Relaxed structures: Pm-3n Mo3Ge(100) on Pm-3m MgAu(100)

4 cells of Mo3Ge(100) on 9 of MgAu(100), with [001] along [010]; the film is strained by −1.1% and −1.1% in the plane and +0.7% along its normal. The learned potential PET-MAD placed the film on the substrate, for up to three pairs of terminations. DFT then relaxed up to 6 Å on each side of the interface, with the rest of the substrate held and the rest of the film rigid, and the same atoms of each slab alone.

The interface (36 Au, 20 Ge, 36 Mg and 60 Mo atoms), relaxed in r2SCAN+rVV10:
152
Lattice="9.7599 0 0 0 9.7599 0 0 0 38.4" pbc="T T F"
Mg 3.25 0.001 7.272
Mg 6.503 0.001 7.272
Mg 9.757 0.001 7.272
Mg 3.25 3.254 7.272
Mg 6.503 3.254 7.272
Mg 9.757 3.254 7.272
Mg 3.25 6.508 7.272
Mg 6.503 6.508 7.272
Mg 9.757 6.508 7.272
Au 1.626 1.627 8.746
Au 4.879 1.627 8.746
Au 8.132 1.627 8.746
Au 1.626 4.881 8.746
Au 4.879 4.881 8.746
Au 8.132 4.881 8.746
Au 1.626 8.134 8.746
Au 4.879 8.134 8.746
Au 8.132 8.134 8.746
Mg -0.001 0.002 10.441
Mg 3.252 0.002 10.441
Mg 6.506 0.002 10.441
Mg -0.001 3.255 10.441
Mg 3.252 3.255 10.441
Mg 6.506 3.255 10.441
Mg -0.001 6.508 10.441
Mg 3.252 6.508 10.441
Mg 6.506 6.508 10.441
Au 1.627 1.627 12.044
Au 4.88 1.627 12.044
Au 8.133 1.627 12.044
Au 1.627 4.88 12.044
Au 4.88 4.88 12.044
Au 8.133 4.88 12.044
Au 1.627 8.133 12.044
Au 4.88 8.133 12.044
Au 8.133 8.133 12.044
Mg 9.722 3.292 13.628
Mg 6.5 6.507 13.643
Mg 9.72 6.506 13.64
Mg 9.723 9.722 13.628
Mg 3.322 3.338 13.704
Mg 6.478 3.297 13.728
Mg 3.336 6.506 13.746
Mg 3.32 9.674 13.706
Mg 6.48 9.716 13.727
Au 1.666 1.628 14.96
Au 8.031 1.627 15.237
Au 1.563 5.031 15.286
Au 8.114 5.008 15.345
Au 1.564 7.979 15.287
Au 8.115 8.005 15.345
Au 4.9 1.623 15.405
Au 5.062 5 15.48
Au 5.058 8.019 15.48
Mg 9.724 3.307 16.629
Mg 9.727 9.705 16.627
Mg 3.366 3.513 16.847
Mg 3.359 9.495 16.859
Mg 6.553 0.065 17.127
Mg 6.555 3.193 17.13
Mg 3.16 6.505 17.131
Mg 6.648 6.509 17.231
Mg 9.734 6.506 17.638
Au 1.868 1.63 17.653
Au 4.66 1.627 18.553
Au 9.103 1.62 18.64
Au 1.416 4.353 18.701
Au 4.852 4.9 18.676
Au 4.855 8.114 18.679
Au 1.394 8.673 18.72
Au 8.32 4.359 18.802
Au 8.304 8.641 18.794
Mo 6.932 1.622 20.122
Mo 2.509 6.509 20.064
Mo 7.033 6.499 20.109
Mo 2.239 1.623 20.194
Ge 2.268 4.067 21.21
Ge 7.076 4.053 21.192
Ge 2.271 8.941 21.218
Ge 7.077 8.95 21.191
Mo 4.658 0.406 21.264
Mo 9.554 0.401 21.267
Mo 4.656 2.84 21.265
Mo 9.553 2.845 21.268
Mo 9.573 5.306 21.271
Mo 9.573 7.7 21.27
Mo 4.689 5.297 21.408
Mo 4.689 7.709 21.409
Mo 7.108 1.622 22.518
Mo 2.242 6.502 22.49
Mo 7.14 6.502 22.51
Mo 2.221 1.623 22.569
Ge 4.68 1.622 23.741
Ge 9.547 1.622 23.744
Mo 1.023 4.062 23.724
Mo 8.341 4.061 23.71
Ge 9.566 6.502 23.75
Mo 1.022 8.943 23.724
Mo 8.341 8.944 23.71
Mo 3.456 4.058 23.764
Mo 5.905 4.053 23.758
Ge 4.683 6.502 23.814
Mo 3.457 8.947 23.766
Mo 5.905 8.952 23.758
Mo 2.234 1.622 25.02
Mo 7.127 1.622 25.011
Mo 2.224 6.502 25.003
Mo 7.14 6.502 25.011
Mo 4.681 0.402 26.23
Mo 9.561 0.402 26.23
Mo 4.679 2.844 26.229
Mo 9.559 2.844 26.229
Ge 2.24 4.062 26.229
Ge 7.12 4.062 26.229
Mo 4.681 5.282 26.23
Mo 9.561 5.282 26.23
Mo 4.679 7.723 26.229
Mo 9.559 7.723 26.229
Ge 2.24 8.942 26.229
Ge 7.12 8.942 26.229
Mo 2.242 1.622 27.511
Mo 7.122 1.622 27.511
Mo 2.242 6.502 27.511
Mo 7.122 6.502 27.511
Ge 4.683 1.622 28.605
Ge 9.563 1.622 28.605
Ge 4.683 6.502 28.605
Ge 9.563 6.502 28.605
Mo 1.024 4.061 28.665
Mo 3.453 4.061 28.663
Mo 5.904 4.061 28.665
Mo 8.333 4.061 28.663
Mo 1.024 8.941 28.665
Mo 3.453 8.941 28.663
Mo 5.904 8.941 28.665
Mo 8.333 8.941 28.663
Mo 2.244 1.623 30.086
Mo 7.123 1.623 30.086
Mo 2.244 6.503 30.086
Mo 7.123 6.503 30.086
Mo 4.686 0.397 30.908
Mo 9.566 0.397 30.908
Mo 4.683 2.841 30.906
Mo 9.563 2.841 30.906
Mo 4.686 5.277 30.908
Mo 9.566 5.277 30.908
Mo 4.683 7.721 30.906
Mo 9.563 7.721 30.906
Ge 2.244 4.062 31.121
Ge 7.124 4.062 31.121
Ge 2.244 8.942 31.121
Ge 7.124 8.942 31.121

The strained slab of Pm-3n Mo3Ge(100) alone (20 Ge and 60 Mo atoms), relaxed in r2SCAN+rVV10:
80
Lattice="9.7599 0 0 0 9.7599 0 0 0 24" pbc="T T F"
Mo 2.098 1.618 6.538
Mo 7.153 1.614 6.546
Mo 2.371 6.493 6.537
Mo 6.963 6.497 6.535
Ge 2.231 4.054 7.441
Ge 7.115 4.058 7.429
Ge 2.231 8.936 7.428
Ge 7.115 8.933 7.44
Mo 4.674 0.395 7.661
Mo 9.547 0.393 7.665
Mo 4.674 2.836 7.661
Mo 9.547 2.837 7.664
Mo 4.668 5.277 7.665
Mo 9.55 5.271 7.664
Mo 4.668 7.715 7.666
Mo 9.551 7.72 7.665
Mo 2.226 1.614 8.858
Mo 7.103 1.617 8.865
Mo 2.224 6.498 8.858
Mo 7.114 6.495 8.857
Ge 4.666 1.616 10.092
Ge 9.548 1.616 10.103
Mo 1.011 4.055 10.062
Mo 3.443 4.056 10.067
Mo 5.891 4.055 10.066
Mo 8.322 4.057 10.061
Ge 4.669 6.496 10.104
Ge 9.549 6.496 10.091
Mo 1.012 8.937 10.06
Mo 3.442 8.936 10.065
Mo 5.891 8.937 10.067
Mo 8.322 8.935 10.063
Mo 2.233 1.616 11.368
Mo 7.103 1.615 11.37
Mo 2.221 6.495 11.367
Mo 7.116 6.496 11.367
Mo 4.668 0.396 12.566
Mo 9.548 0.396 12.566
Mo 4.666 2.837 12.565
Mo 9.546 2.837 12.565
Ge 2.227 4.055 12.565
Ge 7.107 4.055 12.565
Mo 4.668 5.276 12.566
Mo 9.548 5.276 12.566
Mo 4.666 7.717 12.565
Mo 9.546 7.717 12.565
Ge 2.227 8.935 12.565
Ge 7.107 8.935 12.565
Mo 2.229 1.615 13.847
Mo 7.109 1.615 13.847
Mo 2.229 6.495 13.847
Mo 7.109 6.495 13.847
Ge 4.67 1.615 14.941
Ge 9.55 1.615 14.941
Ge 4.67 6.495 14.941
Ge 9.55 6.495 14.941
Mo 1.011 4.054 15.001
Mo 3.44 4.055 14.999
Mo 5.891 4.054 15.001
Mo 8.32 4.055 14.999
Mo 1.011 8.934 15.001
Mo 3.44 8.935 14.999
Mo 5.891 8.934 15.001
Mo 8.32 8.935 14.999
Mo 2.23 1.617 16.422
Mo 7.11 1.617 16.422
Mo 2.23 6.496 16.422
Mo 7.11 6.496 16.422
Mo 4.672 0.39 17.244
Mo 9.552 0.39 17.244
Mo 4.67 2.834 17.242
Mo 9.55 2.834 17.242
Mo 4.672 5.27 17.244
Mo 9.552 5.27 17.244
Mo 4.67 7.714 17.242
Mo 9.55 7.714 17.242
Ge 2.231 4.055 17.457
Ge 7.111 4.055 17.457
Ge 2.231 8.935 17.457
Ge 7.111 8.935 17.457

The interface (36 Au, 20 Ge, 36 Mg and 60 Mo atoms), relaxed in r2SCAN+rVV10:
152
Lattice="9.7599 0 0 0 9.7599 0 0 0 38.4" pbc="T T F"
Mg 3.25 0.001 7.103
Mg 6.503 0.001 7.103
Mg 9.757 0.001 7.103
Mg 3.25 3.254 7.103
Mg 6.503 3.254 7.103
Mg 9.757 3.254 7.103
Mg 3.25 6.508 7.103
Mg 6.503 6.508 7.103
Mg 9.757 6.508 7.103
Au 1.626 1.627 8.578
Au 4.879 1.627 8.578
Au 8.132 1.627 8.578
Au 1.626 4.881 8.578
Au 4.879 4.881 8.578
Au 8.132 4.881 8.578
Au 1.626 8.134 8.578
Au 4.879 8.134 8.578
Au 8.132 8.134 8.578
Mg -0.001 0.002 10.273
Mg 3.252 0.002 10.273
Mg 6.506 0.002 10.273
Mg -0.001 3.255 10.273
Mg 3.252 3.255 10.273
Mg 6.506 3.255 10.273
Mg -0.001 6.508 10.273
Mg 3.252 6.508 10.273
Mg 6.506 6.508 10.273
Au 1.627 1.627 11.875
Au 4.88 1.627 11.875
Au 8.133 1.627 11.875
Au 1.627 4.88 11.875
Au 4.88 4.88 11.875
Au 8.133 4.88 11.875
Au 1.627 8.133 11.875
Au 4.88 8.133 11.875
Au 8.133 8.133 11.875
Mg 3.253 3.254 13.437
Mg 0.028 0.045 13.485
Mg 3.254 0.015 13.511
Mg 6.479 0.045 13.485
Mg 0.072 3.255 13.513
Mg 6.435 3.253 13.512
Mg 0.028 6.465 13.484
Mg 3.253 6.496 13.511
Mg 6.479 6.465 13.484
Au 8.134 8.137 14.977
Au 8.134 1.795 15.102
Au 8.132 4.715 15.102
Au 1.674 8.137 15.101
Au 4.833 8.138 15.101
Au 1.793 1.73 15.219
Au 4.712 1.732 15.223
Au 1.797 4.778 15.222
Au 4.717 4.781 15.215
Mg 6.543 0.105 16.481
Mg 9.725 0.105 16.482
Mg 6.544 6.41 16.477
Mg 9.725 6.409 16.476
Mg 3.253 0.002 16.922
Mg 0.229 3.257 16.862
Mg 6.278 3.259 16.863
Mg 3.255 6.513 16.913
Mg 3.254 3.257 17.482
Au 8.135 8.137 17.93
Au 1.274 8.135 17.99
Au 5.235 8.137 17.99
Au 8.133 1.75 18.071
Au 8.134 4.769 18.07
Au 1.28 1.282 18.57
Au 5.227 1.282 18.569
Au 1.283 5.237 18.562
Au 5.226 5.239 18.563
Ge 3.255 0.818 20.404
Ge 8.135 0.81 20.445
Mo 6.912 3.274 20.37
Mo 9.357 3.274 20.37
Ge 3.255 5.734 20.403
Ge 8.135 5.742 20.438
Mo 2.093 3.272 20.466
Mo 4.416 3.273 20.466
Mo 2.069 8.157 20.534
Mo 4.44 8.157 20.533
Mo 6.913 8.156 20.453
Mo 9.356 8.156 20.451
Mo 0.795 0.828 21.462
Mo 5.714 0.828 21.461
Mo 0.794 5.726 21.458
Mo 5.715 5.726 21.459
Mo 8.134 2.069 22.829
Ge 0.807 3.277 22.825
Ge 5.703 3.277 22.825
Mo 8.135 4.487 22.826
Mo 3.255 2.057 22.864
Mo 3.255 4.498 22.863
Mo 3.255 6.93 22.891
Mo 8.134 6.944 22.861
Ge 0.812 8.156 22.866
Ge 5.697 8.156 22.867
Mo 3.255 9.386 22.892
Mo 8.135 9.372 22.863
Mo 0.812 0.844 24.004
Mo 5.698 0.844 24.004
Mo 0.812 5.707 24.003
Mo 5.698 5.707 24.003
Ge 3.255 0.836 25.306
Ge 8.135 0.836 25.306
Mo 2.034 3.275 25.305
Mo 4.474 3.276 25.305
Mo 6.915 3.275 25.305
Mo 9.354 3.276 25.305
Ge 3.255 5.716 25.306
Ge 8.135 5.716 25.306
Mo 2.034 8.155 25.305
Mo 4.474 8.156 25.305
Mo 6.915 8.155 25.305
Mo 9.354 8.156 25.305
Mo 0.814 0.837 26.521
Mo 5.694 0.837 26.521
Mo 0.814 5.717 26.521
Mo 5.694 5.717 26.521
Ge 0.815 3.278 27.726
Ge 5.695 3.278 27.726
Ge 0.815 8.158 27.726
Ge 5.695 8.158 27.726
Mo 3.254 2.035 27.801
Mo 8.134 2.035 27.801
Mo 3.255 4.517 27.806
Mo 8.135 4.517 27.806
Mo 3.254 6.915 27.801
Mo 8.134 6.915 27.801
Mo 3.255 9.397 27.806
Mo 8.135 9.397 27.806
Mo 0.816 0.839 29.007
Mo 5.696 0.839 29.007
Mo 0.816 5.719 29.007
Mo 5.696 5.719 29.007
Mo 2.041 3.288 30.115
Mo 4.459 3.288 30.12
Mo 6.921 3.288 30.115
Mo 9.339 3.288 30.12
Mo 2.041 8.168 30.115
Mo 4.459 8.168 30.12
Mo 6.921 8.168 30.115
Mo 9.339 8.168 30.12
Ge 3.248 0.847 30.603
Ge 8.129 0.847 30.603
Ge 3.248 5.727 30.603
Ge 8.129 5.727 30.603
Mo 0.799 0.737 31.335
Mo 5.679 0.737 31.335
Mo 0.799 5.617 31.335
Mo 5.679 5.617 31.335

The strained slab of Pm-3n Mo3Ge(100) alone (20 Ge and 60 Mo atoms), relaxed in r2SCAN+rVV10:
80
Lattice="9.7599 0 0 0 9.7599 0 0 0 24" pbc="T T F"
Ge 3.255 0.839 6.419
Ge 8.135 0.839 6.419
Ge 3.255 5.719 6.419
Ge 8.135 5.72 6.419
Mo 2.042 3.28 6.685
Mo 4.467 3.28 6.685
Mo 6.923 3.28 6.685
Mo 9.347 3.279 6.685
Mo 2.042 8.16 6.685
Mo 4.468 8.159 6.686
Mo 6.921 8.16 6.686
Mo 9.347 8.16 6.685
Mo 0.815 0.841 7.548
Mo 5.695 0.84 7.547
Mo 0.815 5.721 7.548
Mo 5.695 5.722 7.547
Mo 3.255 2.05 8.968
Mo 8.135 2.05 8.968
Ge 0.815 3.281 9.015
Ge 5.695 3.281 9.014
Mo 3.255 4.512 8.97
Mo 8.134 4.512 8.97
Mo 3.255 6.93 8.968
Mo 8.135 6.93 8.968
Ge 0.815 8.161 9.015
Ge 5.695 8.161 9.017
Mo 3.255 9.392 8.97
Mo 8.135 9.392 8.97
Mo 0.815 0.84 10.127
Mo 5.695 0.841 10.127
Mo 0.815 5.72 10.127
Mo 5.695 5.719 10.127
Ge 3.255 0.841 11.435
Ge 8.135 0.841 11.435
Mo 2.035 3.281 11.434
Mo 4.474 3.282 11.434
Mo 6.915 3.281 11.434
Mo 9.354 3.282 11.434
Ge 3.255 5.721 11.435
Ge 8.135 5.721 11.435
Mo 2.035 8.161 11.434
Mo 4.474 8.162 11.434
Mo 6.915 8.161 11.434
Mo 9.354 8.162 11.434
Mo 0.814 0.842 12.651
Mo 5.694 0.842 12.651
Mo 0.814 5.722 12.651
Mo 5.694 5.722 12.651
Mo 3.254 2.04 13.93
Mo 8.134 2.04 13.93
Ge 0.815 3.283 13.855
Ge 5.695 3.283 13.855
Mo 3.255 4.522 13.935
Mo 8.135 4.522 13.935
Mo 3.254 6.92 13.93
Mo 8.134 6.92 13.93
Ge 0.815 8.163 13.855
Ge 5.695 8.163 13.855
Mo 3.255 9.402 13.935
Mo 8.135 9.402 13.935
Mo 0.816 0.844 15.136
Mo 5.696 0.844 15.136
Mo 0.816 5.724 15.136
Mo 5.696 5.724 15.136
Mo 2.041 3.293 16.245
Mo 4.459 3.294 16.249
Mo 6.921 3.293 16.245
Mo 9.339 3.294 16.249
Mo 2.041 8.173 16.245
Mo 4.459 8.174 16.249
Mo 6.921 8.173 16.245
Mo 9.339 8.174 16.249
Ge 3.249 0.853 16.733
Ge 8.129 0.853 16.733
Ge 3.249 5.732 16.733
Ge 8.129 5.732 16.733
Mo 0.799 0.742 17.465
Mo 5.679 0.742 17.465
Mo 0.799 5.622 17.465
Mo 5.679 5.622 17.465

The interface (36 Au, 20 Ge, 36 Mg and 60 Mo atoms), relaxed in r2SCAN+rVV10:
152
Lattice="9.7599 0 0 0 9.7599 0 0 0 38.4" pbc="T T F"
Au 1.624 1.624 7.252
Au 4.877 1.624 7.252
Au 8.13 1.624 7.252
Au 1.624 4.878 7.252
Au 4.877 4.878 7.252
Au 8.13 4.878 7.252
Au 1.624 8.131 7.252
Au 4.877 8.131 7.252
Au 8.13 8.131 7.252
Mg 3.251 3.252 8.716
Mg 6.504 3.252 8.716
Mg 9.757 3.252 8.716
Mg 3.251 6.505 8.716
Mg 6.504 6.505 8.716
Mg 9.757 6.505 8.716
Mg 3.251 9.758 8.716
Mg 6.504 9.758 8.716
Mg 9.757 9.758 8.716
Au 1.627 1.628 10.423
Au 4.88 1.628 10.423
Au 8.133 1.628 10.423
Au 1.627 4.881 10.423
Au 4.88 4.881 10.423
Au 8.133 4.881 10.423
Au 1.627 8.135 10.423
Au 4.88 8.135 10.423
Au 8.133 8.135 10.423
Mg 0 0 12.03
Mg 3.253 0 12.03
Mg 6.507 0 12.03
Mg 0 3.253 12.03
Mg 3.253 3.253 12.03
Mg 6.507 3.253 12.03
Mg 0 6.507 12.03
Mg 3.253 6.507 12.03
Mg 6.507 6.507 12.03
Au 8.08 1.703 13.607
Au 4.917 4.882 13.607
Au 8.079 8.055 13.607
Au 4.835 1.692 13.686
Au 1.708 1.782 13.696
Au 1.684 4.882 13.704
Au 8.113 4.881 13.653
Au 1.708 7.975 13.695
Au 4.84 8.066 13.682
Mg 0.027 0 14.872
Mg 6.385 9.759 15.15
Mg 9.735 3.357 15.317
Mg 9.741 6.404 15.317
Mg 3.176 9.751 15.265
Mg 6.486 3.344 15.375
Mg 3.444 3.422 15.409
Mg 3.458 6.351 15.416
Mg 6.485 6.411 15.382
Au 8.102 1.563 16.538
Au 8.101 8.187 16.535
Au 1.802 1.953 16.783
Au 1.811 7.794 16.8
Au 4.844 1.479 16.982
Au 4.868 8.322 17.03
Au 1.266 4.875 17.404
Au 5.208 4.866 17.367
Mg 0.328 9.751 17.548
Mg 3 0.007 18.513
Mg 9.579 2.601 18.644
Au 8.055 4.862 18.61
Mg 9.576 7.131 18.642
Mg 6.525 2.65 18.661
Mg 3.298 3.23 18.68
Mg 3.317 6.528 18.685
Mg 6.531 7.073 18.662
Mg 7.607 9.744 18.661
Mo 0.806 4.865 20.165
Mo 5.447 4.861 20.19
Mo 0.538 9.742 20.246
Mo 5.317 9.737 20.155
Ge 5.441 2.417 21.198
Ge 5.441 7.304 21.199
Mo 3.019 1.209 21.343
Mo 7.906 1.218 21.32
Ge 0.619 2.435 21.251
Mo 7.918 3.64 21.298
Mo 7.918 6.084 21.297
Ge 0.618 7.292 21.251
Mo 3.02 8.515 21.342
Mo 7.906 8.506 21.321
Mo 3.043 3.65 21.462
Mo 3.042 6.074 21.462
Mo 5.465 9.742 22.547
Mo 0.588 4.862 22.572
Mo 5.495 4.862 22.584
Mo 0.579 9.742 22.6
Mo 1.806 2.423 23.814
Mo 4.259 2.414 23.804
Mo 6.688 2.424 23.775
Mo 9.13 2.42 23.783
Ge 7.917 4.862 23.787
Mo 1.806 7.301 23.814
Mo 4.259 7.31 23.803
Mo 6.688 7.301 23.775
Mo 9.13 7.304 23.783
Ge 3.033 9.742 23.802
Ge 7.902 9.742 23.797
Ge 3.035 4.862 23.863
Mo 0.576 4.862 25.062
Mo 5.489 4.862 25.064
Mo 0.584 9.742 25.073
Mo 5.477 9.741 25.059
Mo 3.032 1.203 26.281
Mo 7.912 1.203 26.281
Ge 0.592 2.422 26.281
Ge 5.472 2.422 26.281
Mo 3.033 3.642 26.282
Mo 7.913 3.642 26.282
Mo 3.032 6.083 26.281
Mo 7.912 6.083 26.281
Ge 0.592 7.302 26.281
Ge 5.472 7.302 26.281
Mo 3.033 8.522 26.282
Mo 7.913 8.522 26.282
Mo 0.594 4.862 27.563
Mo 5.474 4.862 27.563
Mo 0.594 9.742 27.563
Mo 5.474 9.742 27.563
Mo 1.805 2.421 28.715
Mo 4.256 2.421 28.717
Mo 6.685 2.421 28.715
Mo 9.136 2.421 28.717
Ge 3.035 4.861 28.657
Ge 7.915 4.861 28.657
Mo 1.805 7.301 28.715
Mo 4.256 7.301 28.717
Mo 6.685 7.301 28.715
Mo 9.136 7.301 28.717
Ge 3.035 9.741 28.657
Ge 7.915 9.741 28.657
Mo 0.596 4.863 30.138
Mo 5.476 4.863 30.138
Mo 0.596 9.743 30.138
Mo 5.476 9.743 30.138
Mo 3.035 1.2 30.958
Mo 7.915 1.2 30.958
Mo 3.038 3.637 30.96
Mo 7.917 3.637 30.96
Mo 3.035 6.08 30.958
Mo 7.915 6.08 30.958
Mo 3.038 8.517 30.96
Mo 7.917 8.517 30.96
Ge 0.596 2.421 31.173
Ge 5.476 2.421 31.173
Ge 0.596 7.301 31.173
Ge 5.476 7.301 31.173
